Relaxed structures from a DFT study of gaseous ZrCl4; name: zirconium tetrachloride

They can include metastable forms and fragments. An ion may have rearranged or come apart. Learned potentials proposed many of the starting structures.

The cation of ZrCl4 (4 Cl and 1 Zr atoms, charge +1, doublet), relaxed in ωB97X-D3(BJ):
5
pbc="F F F"
Zr 0.222 -0.098 0.2
Cl 0.675 -2.29 0.517
Cl -0.264 0.579 -2.052
Cl 1.456 1.332 1.442
Cl -2.088 0.477 -0.107

The anion of ZrCl4 (4 Cl and 1 Zr atoms, charge -1, doublet), relaxed in ωB97X-D3(BJ):
5
pbc="F F F"
Zr -0.001 0.001 0.001
Cl 0.551 -2.284 0.583
Cl -0.077 1.065 -2.174
Cl 1.874 1.169 0.991
Cl -2.347 0.049 0.599
